Relaxed point defects in Sn5W8O22 (P63/m)

Each is one defect in a periodic cell, named by the atoms that it adds and removes. Nearby atoms may have rearranged, and its site needn't be the most stable one. Unless it was free, the lattice is the bulk crystal's, which may come from another functional.

Ti in place of one Sn atom (O132Sn29TiW48, charge +2), loosely relaxed in r2SCAN:
210
Lattice="11.6026 6.6988 0 0 13.3976 0 0 0 18.6323" pbc="T T T"
O 4.428 9.474 0.048
O 2.668 14.285 0.041
O 11.024 17.351 0.002
O 5.993 4.833 0.056
O 1.187 5.801 0.055
O 8.94 5.849 0.138
O 9.501 8.592 0.066
O 2.105 11.531 0.112
O 9.855 11.526 0.063
O 5.052 12.509 0.063
O 8.307 16.174 0.069
O 0.558 2.779 0.183
W 4.299 5.215 1.108
W 2.368 7.073 1.105
W 4.932 7.814 1.094
W 8.163 11.913 1.112
W 6.236 13.773 1.118
W 8.813 14.51 1.121
W 1.083 1.127 1.206
W 10.107 7.082 1.215
W 0.427 11.908 1.174
Sn 7.717 4.454 1.296
Sn 3.883 11.16 1.286
Sn 11.594 11.234 1.323
O 4.758 3.58 2.309
O 2.756 5.513 2.283
O 5.457 6.338 2.282
O 0.73 7.47 2.307
O 3.397 8.265 2.278
O 6.118 9.058 2.292
O 0.872 10.254 2.341
O 8.602 10.263 2.32
O 6.618 12.209 2.294
O 9.327 13.015 2.29
O 4.601 14.206 2.326
O 7.27 14.96 2.296
O 10.005 15.695 2.336
O 2.273 2.346 2.362
O 8.451 7.493 2.382
O 1.583 13.011 2.376
O 10.473 18.897 2.356
O 11.189 8.234 2.55
W 7.678 8.944 3.135
W 0.009 8.89 3.163
W 3.893 15.643 3.167
O 3.402 3.591 4.658
Sn 2.233 5.38 4.657
Sn 5.824 5.913 4.657
O 3.872 6.697 4.657
O 6.88 7.839 4.658
Ti 11.073 8.278 4.668
O 9.355 8.625 4.66
O 1.433 8.674 4.658
Sn 3.55 8.782 4.658
O 7.338 10.256 4.658
Sn 6.114 12.097 4.657
Sn 2.099 12.568 4.654
Sn 9.713 12.595 4.657
O 7.754 13.39 4.657
O 2.91 14.509 4.657
O 10.713 14.463 4.658
O 5.295 15.362 4.658
Sn 7.434 15.467 4.656
O 11.081 16.93 4.658
Sn 9.77 18.521 4.657
O 11.449 19.963 4.658
W 3.894 15.642 6.148
W 0.009 8.89 6.153
W 7.677 8.944 6.181
O 11.189 8.235 6.763
O 8.449 7.492 6.935
O 1.582 13.011 6.939
O 2.273 2.345 6.954
O 4.757 3.58 7.006
O 2.755 5.512 7.032
O 5.457 6.337 7.033
O 0.73 7.47 7.009
O 3.397 8.264 7.036
O 6.116 9.057 7.024
O 0.871 10.254 6.976
O 8.6 10.264 6.997
O 6.618 12.209 7.021
O 9.327 13.015 7.025
O 4.602 14.206 6.99
O 7.27 14.961 7.019
O 10.004 15.694 6.98
O 10.472 18.898 6.959
Sn 3.883 11.16 8.029
Sn 11.593 11.235 7.992
Sn 7.715 17.85 8.018
W 1.084 1.125 8.111
W 10.104 7.081 8.102
W 0.426 11.91 8.142
W 4.299 5.216 8.208
W 2.369 7.072 8.212
W 4.93 7.812 8.222
W 8.162 11.915 8.205
W 6.238 13.773 8.198
W 8.812 14.509 8.195
O 0.557 2.779 9.13
O 8.939 5.849 9.177
O 9.501 8.593 9.249
O 2.104 11.531 9.203
O 8.307 16.174 9.246
O 5.993 4.833 9.259
O 1.187 5.801 9.26
O 4.428 9.474 9.267
O 9.855 11.526 9.252
O 5.052 12.509 9.252
O 2.668 14.286 9.274
O 11.023 17.351 9.313
O 3.302 3.931 9.364
O 6.55 7.596 9.366
O 1.751 8.576 9.369
O 7.162 10.633 9.36
O 10.42 14.291 9.357
O 5.627 15.281 9.353
W 11.184 8.209 10.34
W 2.795 5.587 10.435
W 5.37 6.33 10.437
W 3.437 8.19 10.44
W 6.658 12.294 10.428
W 1.492 13.038 10.368
W 9.235 13.026 10.426
W 7.316 14.891 10.422
W 10.526 19.021 10.368
Sn 7.773 8.932 10.56
Sn 3.859 15.616 10.561
Sn 11.588 15.66 10.571
O 1.129 1.221 11.511
O 10.007 7.129 11.513
O 0.451 11.865 11.544
O 1.605 4.402 11.64
O 4.34 5.129 11.594
O 6.99 5.897 11.639
O 2.275 7.076 11.6
O 4.992 7.893 11.599
O 3.004 9.819 11.638
O 10.768 9.82 11.575
O 5.452 11.126 11.638
O 8.2 11.833 11.591
O 3.095 12.586 11.6
O 10.853 12.582 11.64
O 6.146 13.79 11.588
O 8.866 14.592 11.587
O 6.905 16.521 11.633
O 9.339 17.851 11.596
W 7.753 4.482 12.484
W 3.849 11.186 12.484
W 11.599 11.159 12.481
Sn 1.653 1.319 13.975
O 0.496 3.102 13.973
Sn 4.188 4.62 13.974
O 6.327 4.698 13.974
O 0.902 5.581 13.973
O 8.667 5.608 13.974
O 3.87 6.707 13.974
O 11.596 6.721 13.974
Sn 1.898 7.472 13.974
Sn 9.639 7.5 13.975
Sn 5.518 8.031 13.974
O 4.373 9.841 13.974
Sn 0.295 11.33 13.976
Sn 8.035 11.317 13.974
O 2.422 11.418 13.974
O 10.171 11.366 13.974
O 4.745 12.318 13.974
O 7.736 13.407 13.974
Sn 5.774 14.188 13.974
Sn 9.399 14.708 13.974
O 8.292 16.541 13.974
W 7.753 4.482 15.463
W 3.849 11.186 15.464
W 11.598 11.159 15.465
O 1.604 4.402 16.307
O 6.992 5.898 16.308
O 2.275 7.076 16.348
O 4.992 7.894 16.348
O 3.004 9.819 16.309
O 5.452 11.125 16.309
O 3.096 12.586 16.348
O 10.854 12.582 16.307
O 6.905 16.521 16.314
O 1.128 1.219 16.435
O 4.34 5.13 16.353
O 10.008 7.128 16.433
O 10.767 9.82 16.371
O 8.2 11.833 16.357
O 0.452 11.864 16.403
O 6.146 13.79 16.359
O 8.866 14.592 16.36
O 9.339 17.849 16.351
Sn 7.773 8.933 17.388
Sn 3.858 15.615 17.387
Sn 11.588 15.66 17.377
W 2.795 5.586 17.512
W 5.372 6.33 17.51
W 3.437 8.191 17.507
W 6.658 12.292 17.519
W 9.236 13.026 17.521
W 7.315 14.892 17.525
W 11.184 8.21 17.606
W 1.492 13.038 17.58
W 10.525 19.019 17.579
O 3.302 3.931 18.584
O 6.55 7.597 18.582
O 1.751 8.576 18.579
O 7.163 10.632 18.588
O 10.42 14.291 18.591
O 5.627 15.281 18.595

Ti in place of one Sn atom (O132Sn29TiW48, charge -2), loosely relaxed in r2SCAN:
210
Lattice="11.6026 6.6988 0 0 13.3976 0 0 0 18.6323" pbc="T T T"
O 0.608 2.73 0.017
O 1.134 5.911 0.019
O 5.962 4.835 0.069
O 8.922 5.796 0.061
O 4.443 9.483 0.058
O 2.121 11.538 0.051
O 5.085 12.501 0.065
O 8.282 16.185 0.07
O 9.882 11.434 0.161
Ti 10.952 12.867 0.932
W 1.047 1.172 1.103
W 4.268 5.228 1.127
W 2.355 7.097 1.1
W 10.096 7.072 1.115
W 4.931 7.825 1.118
W 0.443 11.939 1.113
W 8.156 11.866 1.101
W 6.266 13.79 1.099
W 8.862 14.49 1.101
Sn 3.888 11.198 1.271
Sn 7.726 17.826 1.281
O 0.556 7.45 2.166
O 2.265 2.319 2.331
O 4.728 3.604 2.324
O 2.73 5.553 2.299
O 5.435 6.336 2.298
O 8.456 7.465 2.329
O 11.121 8.248 2.312
O 3.367 8.293 2.289
O 6.11 8.995 2.346
O 8.564 10.231 2.322
O 0.888 10.278 2.318
O 6.651 12.207 2.308
O 9.482 12.89 2.317
O 1.601 13.027 2.294
O 4.61 14.229 2.3
O 7.28 14.915 2.338
O 10.015 15.7 2.32
O 10.485 18.899 2.284
W 3.865 2.235 3.157
W 7.725 8.896 3.174
W 11.599 15.669 3.187
Sn 2.22 5.376 4.636
Sn 5.83 5.896 4.644
O 1.434 8.642 4.598
Sn 3.574 8.766 4.62
Sn 11.29 8.773 4.601
Sn 6.095 12.075 4.583
Sn 1.967 12.618 4.582
O 2.968 14.497 4.647
Sn 7.441 15.453 4.553
O 11.061 16.969 4.626
Sn 9.935 18.806 4.622
O 3.36 3.584 4.668
O 3.873 6.685 4.664
O 6.815 7.777 4.681
O 9.157 8.671 4.661
O 7.213 10.255 4.668
Sn 9.696 12.574 4.686
O 0 13.386 4.653
O 7.755 13.365 4.672
O 10.686 14.479 4.657
O 5.302 15.403 4.652
W 3.885 15.615 6.139
W 11.592 15.582 6.125
W 7.732 8.913 6.152
O 0.85 10.258 6.949
O 2.282 2.276 6.992
O 4.736 3.565 7.009
O 2.751 5.491 7.042
O 5.462 6.3 7.042
O 0.744 7.485 6.987
O 8.477 7.493 7.003
O 3.402 8.246 7.043
O 11.14 8.247 7.039
O 6.137 8.986 7.014
O 8.596 10.262 7.005
O 6.616 12.19 7.049
O 1.595 12.997 7.028
O 9.33 12.999 7.049
O 4.62 14.195 6.992
O 10.012 15.676 6.998
O 10.478 18.889 7.025
O 7.274 14.946 7.052
Sn 3.884 11.149 8.032
Sn 11.601 11.14 8.045
Sn 7.737 17.836 8.037
W 1.082 1.086 8.194
W 4.296 5.192 8.212
W 2.374 7.053 8.21
W 10.111 7.054 8.2
W 4.944 7.79 8.21
W 0.427 11.888 8.187
W 8.16 11.891 8.214
W 6.242 13.756 8.209
W 8.81 14.487 8.214
O 2.12 11.495 9.246
O 0.577 2.751 9.259
O 5.99 4.804 9.269
O 1.187 5.784 9.267
O 8.923 5.782 9.257
O 4.436 9.452 9.265
O 9.857 11.499 9.269
O 5.053 12.481 9.267
O 8.308 16.153 9.268
O 3.304 3.907 9.379
O 6.555 7.576 9.378
O 1.751 8.555 9.372
O 9.493 8.555 9.369
O 7.17 10.604 9.377
O 2.691 14.268 9.364
O 10.426 14.272 9.374
O 5.619 15.258 9.378
O 11.04 17.3 9.359
W 2.794 5.569 10.438
W 5.371 6.306 10.438
W 3.444 8.168 10.434
W 11.188 8.162 10.429
W 6.664 12.269 10.441
W 1.505 12.997 10.418
W 9.234 13.001 10.443
W 7.318 14.865 10.44
W 10.533 18.965 10.422
Sn 7.748 8.916 10.604
Sn 3.871 15.603 10.599
Sn 11.595 15.611 10.599
O 1.135 1.162 11.587
O 1.603 4.383 11.646
O 4.337 5.115 11.604
O 6.996 5.867 11.642
O 2.277 7.062 11.601
O 10.021 7.055 11.586
O 4.993 7.872 11.601
O 3.01 9.797 11.638
O 10.76 9.791 11.642
O 5.469 11.076 11.645
O 0.473 11.805 11.589
O 8.205 11.805 11.595
O 3.131 12.562 11.625
O 10.862 12.559 11.646
O 6.147 13.759 11.6
O 8.865 14.568 11.592
O 6.889 16.497 11.649
O 9.34 17.784 11.641
W 0.003 4.447 12.504
W 3.868 11.149 12.492
W 7.745 17.85 12.503
Sn 1.656 1.299 14.023
O 0.53 3.105 13.988
Sn 4.172 4.617 14.018
O 6.302 4.696 13.986
O 0.919 5.585 13.98
O 8.643 5.592 13.982
O 3.867 6.702 13.98
Sn 1.901 7.473 14.008
Sn 9.645 7.471 14.049
Sn 5.522 8.005 14.01
O 4.385 9.812 13.982
Sn 0.307 11.309 13.987
O 2.437 11.386 13.973
O 10.186 11.38 13.997
O 4.772 12.29 13.975
O 0.004 13.39 13.97
O 7.736 13.376 13.979
Sn 5.79 14.169 14.024
O 8.252 16.518 13.996
Sn 8.05 11.3 14.109
Sn 9.382 14.695 14.123
W 0.009 4.466 15.485
W 7.724 4.475 15.483
W 3.874 11.181 15.47
O 1.116 1.188 16.338
O 1.617 4.39 16.322
O 6.983 5.904 16.326
O 2.282 7.094 16.343
O 10.005 7.076 16.328
O 3.008 9.828 16.317
O 10.732 9.829 16.324
O 5.47 11.11 16.308
O 3.13 12.602 16.314
O 10.896 12.593 16.333
O 6.141 13.791 16.34
O 8.833 14.589 16.3
O 6.86 16.533 16.328
O 9.332 17.801 16.323
O 4.316 5.153 16.359
O 4.99 7.895 16.354
O 0.471 11.845 16.355
O 8.219 11.751 16.381
Sn 0.066 9.085 17.228
Sn 7.736 8.953 17.345
Sn 3.869 2.237 17.38
W 2.764 5.597 17.543
W 5.354 6.331 17.534
W 3.437 8.204 17.525
W 6.695 12.313 17.506
W 1.499 13.05 17.527
W 7.328 14.887 17.526
W 10.524 19.013 17.52
W 11.184 8.223 17.556
W 9.292 13.031 17.572
O 10.505 14.504 18.43
O 3.288 3.947 18.587
O 6.536 7.603 18.591
O 1.763 8.621 18.555
O 9.466 8.557 18.576
O 7.166 10.622 18.587
O 2.69 14.288 18.59
O 5.624 15.281 18.576
O 11.06 17.357 18.567

Ti in place of one Sn atom (O132Sn29TiW48, charge -4), loosely relaxed in r2SCAN:
210
Lattice="11.6026 6.6988 0 0 13.3976 0 0 0 18.6323" pbc="T T T"
O 0.518 2.829 0.079
O 5.979 4.813 0.057
O 1.16 5.719 0.084
O 8.906 5.816 0.059
O 4.41 9.474 0.071
O 2.123 11.533 0.075
O 9.904 11.532 0.054
O 5.051 12.49 0.07
O 8.308 16.173 0.055
Ti 11.576 11.164 0.763
W 1.065 1.117 1.104
W 4.273 5.211 1.107
W 2.362 7.063 1.104
W 10.104 7.092 1.104
W 4.919 7.799 1.096
W 0.417 11.934 1.101
W 8.152 11.919 1.106
W 6.248 13.769 1.097
W 8.813 14.498 1.1
Sn 3.866 11.163 1.307
Sn 7.732 17.859 1.28
O 2.266 2.306 2.316
O 4.731 3.577 2.313
O 2.721 5.468 2.307
O 5.454 6.308 2.298
O 0.733 7.508 2.317
O 8.461 7.515 2.312
O 3.378 8.265 2.304
O 11.107 8.315 2.303
O 6.119 9 2.312
O 0.854 10.292 2.314
O 8.589 10.283 2.313
O 6.615 12.197 2.301
O 1.597 13.035 2.306
O 9.378 13.01 2.289
O 4.61 14.205 2.313
O 7.279 14.966 2.299
O 10.002 15.705 2.311
O 10.464 18.921 2.302
W 7.72 8.934 3.154
W 3.869 15.624 3.155
W 11.601 15.635 3.154
O 3.344 3.581 4.65
Sn 2.207 5.383 4.584
Sn 5.821 5.92 4.603
O 6.821 7.802 4.649
O 1.428 8.717 4.649
O 9.157 8.712 4.647
Sn 3.558 8.775 4.596
Sn 11.286 8.793 4.574
Sn 6.084 12.097 4.626
Sn 1.948 12.626 4.595
Sn 9.703 12.621 4.592
O 10.695 14.505 4.649
Sn 7.433 15.481 4.614
Sn 9.943 18.794 4.603
O 3.86 6.69 4.666
O 11.593 6.708 4.667
O 7.201 10.279 4.652
O 7.743 13.396 4.66
O 2.963 14.5 4.651
O 5.298 15.412 4.651
O 11.072 16.982 4.65
W 3.866 2.234 6.137
W 7.733 8.93 6.137
W 11.601 15.631 6.136
O 2.267 2.299 6.99
O 4.72 3.586 6.993
O 2.74 5.509 7.04
O 5.457 6.319 7.036
O 0.743 7.517 6.99
O 8.477 7.514 6.991
O 3.398 8.267 7.036
O 11.13 8.273 7.042
O 6.134 8.995 6.992
O 0.853 10.285 6.991
O 8.583 10.281 6.993
O 6.601 12.209 7.025
O 1.592 13.02 7.036
O 9.337 13.009 7.034
O 4.613 14.219 6.993
O 7.273 14.973 7.028
O 10.005 15.693 6.994
O 10.475 18.908 7.036
Sn 3.877 11.167 8.026
Sn 11.594 11.172 8.028
Sn 7.733 17.852 8.03
W 1.069 1.11 8.202
W 4.288 5.214 8.205
W 2.368 7.075 8.205
W 10.104 7.075 8.206
W 4.939 7.809 8.204
W 0.422 11.915 8.203
W 8.149 11.917 8.204
W 6.242 13.778 8.208
W 8.807 14.497 8.205
O 0.562 2.778 9.26
O 5.989 4.823 9.26
O 1.179 5.799 9.261
O 8.916 5.799 9.26
O 4.428 9.477 9.258
O 2.122 11.523 9.257
O 9.849 11.506 9.259
O 5.04 12.507 9.254
O 8.313 16.176 9.258
O 3.301 3.923 9.374
O 6.553 7.598 9.372
O 1.744 8.577 9.372
O 9.479 8.575 9.374
O 7.155 10.62 9.367
O 2.684 14.3 9.371
O 10.428 14.285 9.371
O 5.618 15.288 9.368
O 11.039 17.32 9.372
W 2.792 5.591 10.431
W 5.365 6.325 10.428
W 3.443 8.184 10.43
W 11.18 8.183 10.429
W 6.66 12.297 10.421
W 1.496 13.024 10.426
W 9.225 13.016 10.419
W 7.319 14.88 10.421
W 10.53 18.988 10.427
Sn 7.73 8.949 10.601
Sn 3.876 15.624 10.601
Sn 11.59 15.624 10.6
O 1.125 1.19 11.59
O 1.597 4.403 11.646
O 4.335 5.13 11.595
O 6.991 5.885 11.641
O 2.271 7.08 11.592
O 10.012 7.078 11.595
O 4.994 7.892 11.594
O 3.013 9.815 11.641
O 10.751 9.81 11.645
O 5.461 11.107 11.637
O 0.468 11.83 11.594
O 8.196 11.819 11.592
O 3.12 12.582 11.642
O 10.854 12.574 11.639
O 6.134 13.786 11.593
O 8.866 14.585 11.599
O 6.887 16.514 11.634
O 9.335 17.802 11.642
W 7.734 4.468 12.495
W 3.866 11.167 12.497
W 11.601 11.166 12.498
O 0.005 0.006 13.971
O 0.527 3.119 13.992
Sn 4.171 4.617 14.031
O 6.304 4.684 13.98
O 0.9 5.597 13.988
O 8.638 5.598 13.984
O 3.862 6.702 13.97
Sn 9.645 7.478 14.037
Sn 5.517 8.005 14.04
O 4.391 9.817 13.985
Sn 0.304 11.319 14.037
Sn 8.036 11.311 14.037
O 2.435 11.384 13.986
O 10.171 11.378 13.985
O 4.77 12.295 13.985
O 7.733 13.396 13.969
Sn 5.776 14.174 14.025
Sn 9.386 14.704 14.009
O 8.262 16.519 13.98
Sn 1.659 1.309 14.069
Sn 1.903 7.48 14.06
W 7.733 4.469 15.478
W 3.863 11.165 15.481
W 11.599 11.163 15.477
O 1.152 1.217 16.338
O 1.6 4.402 16.321
O 4.34 5.121 16.319
O 6.989 5.887 16.321
O 2.228 7.089 16.337
O 9.995 7.075 16.317
O 4.984 7.894 16.334
O 3.001 9.815 16.326
O 10.742 9.806 16.321
O 5.463 11.091 16.325
O 0.47 11.828 16.337
O 8.201 11.797 16.329
O 3.124 12.585 16.326
O 10.847 12.587 16.314
O 6.125 13.778 16.337
O 8.857 14.605 16.316
O 6.871 16.515 16.317
O 9.331 17.796 16.325
Sn 7.719 8.931 17.332
Sn 3.872 15.628 17.333
Sn 11.595 15.646 17.334
W 2.819 5.591 17.522
W 5.356 6.325 17.542
W 3.434 8.175 17.535
W 11.163 8.158 17.525
W 6.663 12.289 17.532
W 1.489 13.028 17.539
W 9.207 13.049 17.511
W 7.308 14.88 17.532
W 10.528 18.993 17.542
O 3.307 3.906 18.563
O 6.545 7.599 18.574
O 1.718 8.566 18.574
O 9.459 8.586 18.564
O 7.18 10.611 18.57
O 2.688 14.315 18.576
O 10.43 14.3 18.558
O 5.613 15.277 18.579
O 11.034 17.326 18.578

Ti in place of one Sn atom (O132Sn29TiW48, charge -3, atomic moments summing to 0.8 μB), loosely relaxed in r2SCAN:
210
Lattice="11.6026 6.6988 0 0 13.3976 0 0 0 18.6323" pbc="T T T"
O 0.538 2.807 0.068
O 5.982 4.815 0.057
O 1.171 5.743 0.078
O 8.907 5.814 0.058
O 4.418 9.477 0.071
O 2.122 11.524 0.072
O 9.889 11.532 0.062
O 5.045 12.495 0.071
O 8.306 16.175 0.056
Ti 11.587 11.161 0.748
W 1.066 1.107 1.107
W 4.279 5.211 1.103
W 2.37 7.069 1.108
W 10.103 7.088 1.099
W 4.929 7.802 1.099
W 0.415 11.924 1.102
W 8.151 11.921 1.109
W 6.242 13.774 1.097
W 8.809 14.5 1.097
Sn 3.866 11.162 1.308
Sn 7.732 17.86 1.282
O 2.263 2.304 2.316
O 4.726 3.578 2.312
O 2.725 5.477 2.306
O 5.457 6.31 2.3
O 0.736 7.508 2.317
O 8.467 7.517 2.312
O 3.385 8.271 2.303
O 11.113 8.306 2.301
O 6.125 9.002 2.316
O 0.854 10.288 2.316
O 8.591 10.286 2.315
O 6.608 12.201 2.302
O 1.599 13.026 2.303
O 9.366 13.015 2.297
O 4.608 14.206 2.316
O 7.274 14.971 2.3
O 10.002 15.702 2.309
O 10.464 18.918 2.302
W 7.726 8.935 3.155
W 3.866 15.626 3.155
W 11.6 15.632 3.154
Sn 2.21 5.387 4.577
Sn 5.823 5.921 4.594
O 9.158 8.714 4.65
Sn 3.558 8.78 4.593
Sn 11.29 8.786 4.575
Sn 6.079 12.095 4.601
Sn 1.952 12.623 4.595
Sn 9.696 12.621 4.575
O 10.692 14.505 4.649
Sn 7.431 15.483 4.594
Sn 9.943 18.792 4.595
O 3.344 3.58 4.651
O 3.862 6.695 4.67
O 11.595 6.703 4.668
O 6.824 7.804 4.651
O 1.426 8.713 4.651
O 7.204 10.282 4.652
O 7.737 13.397 4.666
O 2.961 14.501 4.652
O 5.297 15.411 4.651
O 11.073 16.98 4.65
W 3.866 2.234 6.135
W 7.733 8.932 6.135
W 11.599 15.63 6.134
O 2.269 2.297 6.992
O 4.719 3.585 6.995
O 2.738 5.511 7.043
O 5.456 6.319 7.041
O 0.742 7.518 6.992
O 8.477 7.517 6.992
O 3.399 8.27 7.042
O 11.133 8.27 7.043
O 6.135 8.996 6.993
O 0.849 10.283 6.992
O 8.584 10.285 6.993
O 6.607 12.212 7.036
O 1.588 13.017 7.039
O 9.324 13.017 7.039
O 4.613 14.216 6.992
O 7.267 14.967 7.038
O 10 15.693 6.993
O 10.473 18.909 7.041
Sn 0.001 4.466 8.031
Sn 7.733 4.468 8.034
Sn 3.865 11.163 8.033
W 1.073 1.109 8.201
W 4.286 5.214 8.204
W 2.368 7.076 8.204
W 10.103 7.077 8.203
W 4.94 7.808 8.203
W 0.419 11.912 8.202
W 8.154 11.916 8.203
W 6.238 13.774 8.205
W 8.805 14.503 8.203
O 0.567 2.776 9.261
O 5.984 4.82 9.261
O 1.177 5.805 9.262
O 8.913 5.805 9.262
O 4.434 9.476 9.261
O 2.116 11.518 9.259
O 9.852 11.519 9.258
O 5.045 12.502 9.258
O 8.301 16.173 9.259
O 3.296 3.925 9.372
O 6.552 7.594 9.37
O 1.747 8.58 9.371
O 9.482 8.579 9.372
O 7.163 10.623 9.368
O 2.686 14.292 9.369
O 10.42 14.293 9.37
O 5.614 15.278 9.37
O 11.031 17.322 9.37
W 2.791 5.593 10.43
W 5.362 6.323 10.429
W 3.444 8.185 10.43
W 11.18 8.185 10.43
W 6.66 12.293 10.426
W 1.496 13.021 10.43
W 9.226 13.021 10.424
W 7.312 14.88 10.425
W 10.526 18.988 10.43
Sn 3.864 2.233 10.598
Sn 7.732 8.935 10.598
Sn 11.601 15.631 10.599
O 1.126 1.189 11.587
O 1.596 4.405 11.641
O 4.332 5.13 11.591
O 6.987 5.881 11.64
O 2.274 7.081 11.59
O 10.01 7.08 11.592
O 4.992 7.888 11.591
O 3.015 9.814 11.641
O 10.749 9.814 11.64
O 5.464 11.106 11.639
O 0.465 11.828 11.59
O 8.199 11.827 11.586
O 3.121 12.579 11.642
O 10.852 12.579 11.638
O 6.141 13.779 11.589
O 8.859 14.585 11.59
O 6.882 16.51 11.636
O 9.331 17.801 11.64
W 7.733 4.466 12.498
W 3.867 11.166 12.5
W 11.6 11.167 12.496
O 0.002 0.003 13.966
O 0.525 3.12 13.984
Sn 4.171 4.616 14.036
O 6.303 4.685 13.981
O 0.901 5.598 13.983
O 8.638 5.595 13.982
O 3.865 6.702 13.967
Sn 9.642 7.476 14.039
Sn 5.521 8.006 14.048
O 4.391 9.817 13.985
Sn 0.304 11.316 14.046
O 2.437 11.385 13.984
O 10.169 11.382 13.982
O 4.772 12.294 13.985
O 7.732 13.398 13.966
Sn 5.773 14.176 14.045
Sn 9.387 14.705 14.033
O 8.258 16.516 13.981
Sn 1.658 1.306 14.062
Sn 1.907 7.483 14.058
Sn 8.034 11.312 14.052
W 7.733 4.467 15.479
W 3.864 11.165 15.481
W 11.6 11.167 15.469
O 1.148 1.205 16.334
O 1.597 4.408 16.318
O 4.343 5.121 16.324
O 6.993 5.888 16.32
O 2.24 7.091 16.334
O 9.995 7.073 16.322
O 4.989 7.897 16.335
O 3.002 9.816 16.323
O 10.75 9.809 16.319
O 5.463 11.092 16.326
O 0.471 11.824 16.336
O 8.197 11.801 16.331
O 3.126 12.585 16.325
O 10.847 12.583 16.315
O 6.125 13.777 16.336
O 8.858 14.604 16.322
O 6.87 16.514 16.318
O 9.331 17.793 16.323
Sn 3.866 2.235 17.334
Sn 7.724 8.936 17.334
Sn 11.594 15.638 17.335
W 2.819 5.597 17.517
W 5.362 6.328 17.539
W 3.437 8.182 17.538
W 11.169 8.157 17.518
W 6.658 12.29 17.539
W 1.495 13.023 17.542
W 9.206 13.044 17.515
W 7.303 14.88 17.535
W 10.53 18.987 17.539
O 3.302 3.913 18.565
O 6.551 7.6 18.576
O 1.725 8.569 18.575
O 9.47 8.587 18.565
O 7.175 10.613 18.574
O 2.688 14.309 18.575
O 10.428 14.295 18.563
O 5.608 15.28 18.578
O 11.033 17.32 18.577
